Relaxed structures from a DFT study of RuO4 adsorbed on Al-terminated RuAl(100) precovered with 2.8 CH3 per nm²

They can include metastable forms and reference structures, such as a clean host or a free molecule. Learned potentials proposed many of the starting structures, and made any amorphous part.

A slab (Al48C3H9O4Ru37), relaxed in rev-vdW-DF2 with the first 48 atoms held:
101
Lattice="10.7907 0 0 -4.1503 9.9606 0 0 0 25" pbc="T T F"
Al 0 0 6
Al 4.15 0.83 6
Al 8.3 1.66 6
Al 1.66 2.49 6
Al 5.81 3.32 6
Al -0.83 4.15 6
Al 3.32 4.98 6
Al 7.471 5.81 6
Al 0.83 6.64 6
Al 4.98 7.471 6
Al -1.66 8.3 6
Al 2.49 9.131 6
Ru 2.075 0.415 7.496
Ru 6.225 1.245 7.496
Ru -0.415 2.075 7.496
Ru 3.735 2.905 7.496
Ru 7.886 3.735 7.496
Ru 1.245 4.565 7.496
Ru 5.395 5.395 7.496
Ru -1.245 6.225 7.496
Ru 2.905 7.056 7.496
Ru 7.055 7.886 7.496
Ru 0.415 8.716 7.496
Ru 4.565 9.546 7.496
Al 0 0 8.993
Al 4.15 0.83 8.993
Al 8.3 1.66 8.993
Al 1.66 2.49 8.993
Al 5.81 3.32 8.993
Al -0.83 4.15 8.993
Al 3.32 4.98 8.993
Al 7.471 5.81 8.993
Al 0.83 6.64 8.993
Al 4.98 7.471 8.993
Al -1.66 8.3 8.993
Al 2.49 9.131 8.993
Ru 2.075 0.415 10.489
Ru 6.225 1.245 10.489
Ru -0.415 2.075 10.489
Ru 3.735 2.905 10.489
Ru 7.886 3.735 10.489
Ru 1.245 4.565 10.489
Ru 5.395 5.395 10.489
Ru -1.245 6.225 10.489
Ru 2.905 7.056 10.489
Ru 7.055 7.886 10.489
Ru 0.415 8.716 10.489
Ru 4.565 9.546 10.489
Al 4.106 0.86 11.932
Al 2.531 9.103 11.93
Al 8.236 1.669 12.004
Al 1.59 2.537 11.96
Al 5.837 3.258 11.996
Al -0.865 4.174 12.027
Al 3.324 4.984 11.959
Al 0.797 6.696 12.004
Al 5.054 7.421 11.962
Al -1.592 8.3 11.996
Al 6.639 9.956 11.959
Al 7.511 5.783 12.052
Ru 2.01 0.451 13.425
Ru 3.677 2.951 13.425
Ru 2.963 7.018 13.425
Ru 4.623 9.507 13.425
Ru 6.108 1.071 13.488
Ru -0.541 2.027 13.546
Ru 1.241 4.7 13.547
Ru 5.43 5.258 13.537
Ru 7.195 7.906 13.537
Ru 0.53 8.891 13.487
Ru 7.813 3.671 13.691
Ru -1.214 6.317 13.69
Al 1.504 2.594 14.676
Al 5.143 7.362 14.66
Al -0.843 4.159 14.809
Al 8.13 1.466 14.987
Al 5.684 3.09 14.995
Al 0.944 6.872 14.986
Al -1.496 8.505 14.995
Al 3.343 4.988 15.053
Al 6.644 9.937 15.053
Al 3.621 1.183 15.199
Al 7.473 5.808 15.154
Al 3.022 8.775 15.209
Ru 5.394 0.001 16.102
O 7.459 0.326 16.255
O 4.897 2.028 16.257
O 1.737 7.93 16.255
O -0.818 9.64 16.257
C 3.336 4.966 17.044
C -4.129 9.956 17.044
C 7.372 5.875 17.145
H 9.788 0.049 17.449
H 0.583 0.864 17.428
H 2.853 4.052 17.43
H 2.794 5.836 17.449
H 4.355 4.985 17.464
H 6.541 6.497 17.517
H -3.646 9.059 17.465
H 7.235 4.868 17.575
H -2.492 6.29 17.579

A slab (Al48C3H9O4Ru37), relaxed in rev-vdW-DF2 with the first 48 atoms held:
101
Lattice="10.7907 0 0 -4.1503 9.9606 0 0 0 25" pbc="T T F"
Al 0 0 6
Al 4.15 0.83 6
Al 8.3 1.66 6
Al 1.66 2.49 6
Al 5.81 3.32 6
Al -0.83 4.15 6
Al 3.32 4.98 6
Al 7.471 5.81 6
Al 0.83 6.64 6
Al 4.98 7.471 6
Al -1.66 8.3 6
Al 2.49 9.131 6
Ru 2.075 0.415 7.496
Ru 6.225 1.245 7.496
Ru -0.415 2.075 7.496
Ru 3.735 2.905 7.496
Ru 7.886 3.735 7.496
Ru 1.245 4.565 7.496
Ru 5.395 5.395 7.496
Ru -1.245 6.225 7.496
Ru 2.905 7.056 7.496
Ru 7.055 7.886 7.496
Ru 0.415 8.716 7.496
Ru 4.565 9.546 7.496
Al 0 0 8.993
Al 4.15 0.83 8.993
Al 8.3 1.66 8.993
Al 1.66 2.49 8.993
Al 5.81 3.32 8.993
Al -0.83 4.15 8.993
Al 3.32 4.98 8.993
Al 7.471 5.81 8.993
Al 0.83 6.64 8.993
Al 4.98 7.471 8.993
Al -1.66 8.3 8.993
Al 2.49 9.131 8.993
Ru 2.075 0.415 10.489
Ru 6.225 1.245 10.489
Ru -0.415 2.075 10.489
Ru 3.735 2.905 10.489
Ru 7.886 3.735 10.489
Ru 1.245 4.565 10.489
Ru 5.395 5.395 10.489
Ru -1.245 6.225 10.489
Ru 2.905 7.056 10.489
Ru 7.055 7.886 10.489
Ru 0.415 8.716 10.489
Ru 4.565 9.546 10.489
Al 4.126 0.851 11.9
Al 2.519 9.107 11.901
Al 0 0.01 11.972
Al 8.252 1.652 11.998
Al 1.573 2.55 11.993
Al 5.826 3.27 12.005
Al -0.873 4.18 12.04
Al 3.311 4.976 11.975
Al 7.507 5.785 12.01
Al 0.824 6.69 12.002
Al 5.061 7.415 11.984
Al -1.609 8.3 12.002
Ru 2.093 0.489 13.433
Ru 4.556 9.471 13.434
Ru 6.11 1.061 13.479
Ru 3.666 2.861 13.454
Ru 5.425 5.29 13.549
Ru 2.979 7.092 13.454
Ru 0.538 8.895 13.479
Ru -0.536 2.1 13.57
Ru 1.175 4.667 13.563
Ru 7.163 7.899 13.557
Ru 7.837 3.623 13.66
Ru -1.164 6.316 13.659
Al -0.002 0.024 14.699
Al 3.298 4.973 14.71
Al 7.525 5.772 14.786
Al 1.45 2.629 14.872
Al 5.195 7.33 14.876
Al 8.138 1.431 14.968
Al 5.693 3.085 14.957
Al 0.963 6.869 14.966
Al -1.486 8.516 14.958
Al -0.899 4.199 15.141
Al 3.24 8.566 15.633
Al 3.4 1.393 15.651
Ru 1.248 9.958 15.905
O -0.801 9.637 16.245
O 7.446 0.311 16.252
O 4.984 2.027 16.279
O 1.667 7.932 16.286
C 1.913 2.284 16.95
C 4.765 7.655 16.951
C -0.977 4.247 17.145
H 1.456 3.264 17.166
H 5.178 6.66 17.193
H 1.25 1.508 17.363
H 5.448 8.418 17.353
H -1.914 4.736 17.469
H 2.825 2.299 17.58
H -0.973 3.245 17.607
H -0.154 4.828 17.599
H 3.848 7.69 17.572

A slab (Al48C3H9O4Ru37), relaxed in rev-vdW-DF2 with the first 48 atoms held:
101
Lattice="10.7907 0 0 -4.1503 9.9606 0 0 0 25" pbc="T T F"
Al 0 0 6
Al 4.15 0.83 6
Al 8.3 1.66 6
Al 1.66 2.49 6
Al 5.81 3.32 6
Al -0.83 4.15 6
Al 3.32 4.98 6
Al 7.471 5.81 6
Al 0.83 6.64 6
Al 4.98 7.471 6
Al -1.66 8.3 6
Al 2.49 9.131 6
Ru 2.075 0.415 7.496
Ru 6.225 1.245 7.496
Ru -0.415 2.075 7.496
Ru 3.735 2.905 7.496
Ru 7.886 3.735 7.496
Ru 1.245 4.565 7.496
Ru 5.395 5.395 7.496
Ru -1.245 6.225 7.496
Ru 2.905 7.056 7.496
Ru 7.055 7.886 7.496
Ru 0.415 8.716 7.496
Ru 4.565 9.546 7.496
Al 0 0 8.993
Al 4.15 0.83 8.993
Al 8.3 1.66 8.993
Al 1.66 2.49 8.993
Al 5.81 3.32 8.993
Al -0.83 4.15 8.993
Al 3.32 4.98 8.993
Al 7.471 5.81 8.993
Al 0.83 6.64 8.993
Al 4.98 7.471 8.993
Al -1.66 8.3 8.993
Al 2.49 9.131 8.993
Ru 2.075 0.415 10.489
Ru 6.225 1.245 10.489
Ru -0.415 2.075 10.489
Ru 3.735 2.905 10.489
Ru 7.886 3.735 10.489
Ru 1.245 4.565 10.489
Ru 5.395 5.395 10.489
Ru -1.245 6.225 10.489
Ru 2.905 7.056 10.489
Ru 7.055 7.886 10.489
Ru 0.415 8.716 10.489
Ru 4.565 9.546 10.489
Al 4.104 0.861 11.934
Al 2.529 9.104 11.928
Al 8.237 1.669 12.004
Al 1.591 2.536 11.962
Al 5.835 3.257 11.996
Al -0.865 4.173 12.026
Al 3.325 4.984 11.959
Al 0.797 6.696 12.003
Al 5.055 7.42 11.961
Al -1.592 8.301 11.996
Al 6.638 9.955 11.959
Al 7.513 5.783 12.052
Ru 2.007 0.45 13.428
Ru 3.676 2.953 13.428
Ru 2.962 7.02 13.423
Ru 4.619 9.506 13.422
Ru 6.107 1.07 13.488
Ru -0.539 2.027 13.546
Ru 1.241 4.698 13.543
Ru 5.431 5.256 13.539
Ru 7.197 7.907 13.538
Ru 0.531 8.892 13.488
Ru 7.812 3.67 13.691
Ru -1.211 6.317 13.691
Al 1.506 2.593 14.683
Al 5.146 7.361 14.656
Al -0.842 4.158 14.804
Al 8.131 1.464 14.986
Al 5.686 3.088 14.996
Al 0.946 6.873 14.986
Al -1.494 8.503 14.995
Al 3.343 4.998 15.051
Al 6.631 9.931 15.053
Al 3.624 1.181 15.196
Al 7.481 5.808 15.157
Al 3.03 8.773 15.216
Ru 1.248 9.959 16.102
O 7.465 0.325 16.256
O 4.9 2.023 16.258
O 1.743 7.926 16.255
O -0.814 9.639 16.258
C 3.328 5.009 17.043
C 6.61 9.928 17.044
C 7.404 5.863 17.148
H 10.234 0.849 17.448
H 2.3 4.997 17.44
H 6.092 9.041 17.447
H 3.853 4.129 17.45
H 6.399 5.629 17.538
H 3.811 5.913 17.451
H 7.687 6.851 17.549
H -3.156 9.932 17.451
H 8.095 5.124 17.59

A slab (Al48C3H9O4Ru37), relaxed in rev-vdW-DF2 with the first 48 atoms held:
101
Lattice="10.7907 0 0 -4.1503 9.9606 0 0 0 25" pbc="T T F"
Al 0 0 6
Al 4.15 0.83 6
Al 8.3 1.66 6
Al 1.66 2.49 6
Al 5.81 3.32 6
Al -0.83 4.15 6
Al 3.32 4.98 6
Al 7.471 5.81 6
Al 0.83 6.64 6
Al 4.98 7.471 6
Al -1.66 8.3 6
Al 2.49 9.131 6
Ru 2.075 0.415 7.496
Ru 6.225 1.245 7.496
Ru -0.415 2.075 7.496
Ru 3.735 2.905 7.496
Ru 7.886 3.735 7.496
Ru 1.245 4.565 7.496
Ru 5.395 5.395 7.496
Ru -1.245 6.225 7.496
Ru 2.905 7.056 7.496
Ru 7.055 7.886 7.496
Ru 0.415 8.716 7.496
Ru 4.565 9.546 7.496
Al 0 0 8.993
Al 4.15 0.83 8.993
Al 8.3 1.66 8.993
Al 1.66 2.49 8.993
Al 5.81 3.32 8.993
Al -0.83 4.15 8.993
Al 3.32 4.98 8.993
Al 7.471 5.81 8.993
Al 0.83 6.64 8.993
Al 4.98 7.471 8.993
Al -1.66 8.3 8.993
Al 2.49 9.131 8.993
Ru 2.075 0.415 10.489
Ru 6.225 1.245 10.489
Ru -0.415 2.075 10.489
Ru 3.735 2.905 10.489
Ru 7.886 3.735 10.489
Ru 1.245 4.565 10.489
Ru 5.395 5.395 10.489
Ru -1.245 6.225 10.489
Ru 2.905 7.056 10.489
Ru 7.055 7.886 10.489
Ru 0.415 8.716 10.489
Ru 4.565 9.546 10.489
Al 4.107 0.846 11.925
Al 3.32 4.98 11.945
Al 2.532 9.114 11.924
Al 0 0 11.961
Al 8.229 1.671 12.005
Al 1.586 2.534 11.96
Al 5.848 3.267 12.004
Al 0.792 6.694 12.004
Al 5.055 7.426 11.959
Al -1.589 8.292 12.005
Al -0.876 4.179 12.059
Al 7.516 5.781 12.059
Ru 2.011 0.445 13.432
Ru 3.687 2.917 13.408
Ru 2.954 7.043 13.408
Ru 4.628 9.518 13.428
Ru 6.105 1.074 13.49
Ru -0.556 2.049 13.537
Ru 1.194 4.687 13.543
Ru 5.446 5.272 13.543
Ru 7.196 7.911 13.537
Ru 0.536 8.886 13.49
Ru 7.852 3.676 13.702
Ru -1.212 6.285 13.7
Al 1.497 2.584 14.668
Al 3.32 4.98 14.74
Al 5.143 7.376 14.664
Al 8.132 1.481 14.997
Al 5.703 3.098 14.995
Al 0.938 6.862 14.995
Al -1.492 8.479 14.996
Al 6.637 9.957 15.056
Al 3.615 1.16 15.205
Al -0.844 4.149 15.155
Al 7.484 5.815 15.156
Al 3.026 8.8 15.202
Ru 5.397 0 16.113
O 4.881 2.038 16.244
O 1.761 7.922 16.244
O 7.458 0.341 16.261
O -0.812 9.616 16.262
C 6.618 9.947 17.046
C -0.618 4.033 17.135
C 7.257 5.948 17.134
H 0.296 3.482 17.419
H 6.343 6.502 17.411
H 5.932 9.178 17.438
H -0.362 0.952 17.457
H -3.169 9.746 17.455
H -1.465 3.52 17.622
H -0.542 5.035 17.591
H 7.184 4.952 17.603
H -2.69 6.471 17.614

A slab (Al48C3H9Ru36), relaxed in rev-vdW-DF2 with the first 48 atoms held:
96
Lattice="10.7907 0 0 -4.1503 9.9606 0 0 0 25" pbc="T T F"
Al 0 0 6
Al 4.15 0.83 6
Al 8.3 1.66 6
Al 1.66 2.49 6
Al 5.81 3.32 6
Al -0.83 4.15 6
Al 3.32 4.98 6
Al 7.471 5.81 6
Al 0.83 6.64 6
Al 4.98 7.471 6
Al -1.66 8.3 6
Al 2.49 9.131 6
Ru 2.075 0.415 7.496
Ru 6.225 1.245 7.496
Ru -0.415 2.075 7.496
Ru 3.735 2.905 7.496
Ru 7.886 3.735 7.496
Ru 1.245 4.565 7.496
Ru 5.395 5.395 7.496
Ru -1.245 6.225 7.496
Ru 2.905 7.056 7.496
Ru 7.055 7.886 7.496
Ru 0.415 8.716 7.496
Ru 4.565 9.546 7.496
Al 0 0 8.993
Al 4.15 0.83 8.993
Al 8.3 1.66 8.993
Al 1.66 2.49 8.993
Al 5.81 3.32 8.993
Al -0.83 4.15 8.993
Al 3.32 4.98 8.993
Al 7.471 5.81 8.993
Al 0.83 6.64 8.993
Al 4.98 7.471 8.993
Al -1.66 8.3 8.993
Al 2.49 9.131 8.993
Ru 2.075 0.415 10.489
Ru 6.225 1.245 10.489
Ru -0.415 2.075 10.489
Ru 3.735 2.905 10.489
Ru 7.886 3.735 10.489
Ru 1.245 4.565 10.489
Ru 5.395 5.395 10.489
Ru -1.245 6.225 10.489
Ru 2.905 7.056 10.489
Ru 7.055 7.886 10.489
Ru 0.415 8.716 10.489
Ru 4.565 9.546 10.489
Al -0.004 0.015 11.978
Al 4.152 0.829 11.966
Al 8.318 1.656 11.979
Al 1.661 2.49 11.991
Al 5.81 3.329 11.976
Al -0.833 4.152 11.992
Al 3.305 4.978 11.978
Al 7.471 5.81 11.972
Al 0.841 6.626 11.979
Al 4.982 7.469 11.983
Al -1.668 8.297 11.976
Al 2.488 9.132 11.966
Ru 2.073 0.43 13.52
Ru 6.232 1.253 13.518
Ru 3.721 2.901 13.52
Ru 7.902 3.729 13.527
Ru 5.382 5.419 13.526
Ru -1.233 6.212 13.527
Ru 2.931 7.065 13.522
Ru 7.029 7.888 13.526
Ru 0.41 8.706 13.518
Ru 4.566 9.518 13.523
Ru -0.385 2.122 13.558
Ru 1.214 4.519 13.558
Al -0.005 0.025 14.771
Al 4.15 0.83 14.774
Al 8.333 1.643 14.776
Al 5.804 3.345 14.777
Al 3.296 4.975 14.771
Al 7.472 5.81 14.763
Al 0.859 6.617 14.776
Al -1.685 8.297 14.777
Al 2.49 9.131 14.783
Al 1.681 2.476 15.11
Al -0.853 4.165 15.114
Al 4.986 7.467 15.098
C 1.837 2.374 17.107
C -1.018 4.271 17.11
C 5.01 7.45 17.104
H 2.726 1.788 17.403
H -1.911 4.855 17.399
H 5.846 6.849 17.503
H 4.082 7.024 17.525
H 5.117 8.465 17.526
H 0.964 1.89 17.577
H -1.118 3.278 17.58
H 1.938 3.368 17.576
H -0.149 4.76 17.583
